Crystal record: Ti4PtZn (Cmmm)

This crystal was built from Hf4PdZn (Cmmm; itself a constructed crystal) by replacing Pd by Pt, then replacing Hf by Ti.

The geometry is from r2SCAN (our DFT code, 500 eV cutoff) under symmetry constraints. Values from the hybrid HSE06 (our DFT code), PBEsol (our DFT code) and the machine-learned potential PET-OMAD-S follow a separate relaxation.

Computing times, on virtual CPUs of a shared AMD EPYC server
Method | k-points | One run
r2SCAN (our DFT code) | 9×9×8 | 53 s on 1 CPU
PBEsol (our DFT code) | 9×9×8 | 36 s on 1 CPU
TM (VASP) | 9×9×8 | not given
r2SCAN+SOC (our DFT code) | 9×9×8 | 56 s on 2 CPUs
HSE06 (our DFT code) | 7×7×7 | 42 s on 4 CPUs
PET-OMAD-S | n/a | under 1 s on 1 CPU
PBEsol+DMFT (w2dynamics) | 8×8×8 | not given
One run is the wall time to compute the 6-atom cell from scratch, at fixed geometry with those k-points, plus any analysis of its bands, orbitals and charges, which differs between methods. DMFT's k-points and times are for primitive cells, which can have fewer atoms, and one run covers its bands and all the iterations of its loop.

HSE06 tends to make a metal's bands too wide and its moments too large, so a GGA is often nearer to measurement. The density of states is a broadened average over interpolated bands, and can be 20% or more from the value at the Fermi level itself.

{"space_group": "Cmmm (No. 65)", "abc_angstrom": [4.386, 9.9, 4.404], "angles": [90, 90, 90], "sites": [["Zn", "2c", 0, 0.5, 0.5], ["Pt", "2a", 0, 0, 0], ["Ti", "4i", 0, 0.3361, 0], ["Ti", "4j", 0, 0.1639, 0.5]]}

At 0 K, r2SCAN finds no imaginary vibration at the zone centre.

Property | r2SCAN | HSE06 | PBEsol | PET-OMAD-S
Formation energy (eV/atom) | −0.476 | −0.484 | −0.438 | −0.452
Volume per atom (Å³) | 15.94 | 15.93 | 15.56 | 15.60
Bulk modulus (GPa) | n/a | 150 | 150 | 135
Density of states at E_F (states/eV per atom) | 0.82 | 0.64 | 0.86 | n/a
Shear modulus (GPa) | n/a | 51 | 55 | 56
Debye temperature from elasticity (K) | n/a | 339 | 350 | 352
Highest phonon at Γ (cm⁻¹) | 314 | 322 | 314 | 316

It has no band gap in r2SCAN, and the states at the Fermi level are mainly Ti d. It has none in HSE06 either. Dynamical mean-field theory (PBEsol+DMFT in w2dynamics; U = 3.7 eV and J = 0.57 eV on Ti d) describes the paramagnet at 600 K. Such results depend on U and J. The paramagnet is a Fermi liquid. It has a mass enhancement of 1.2 and no large unscreened d moment.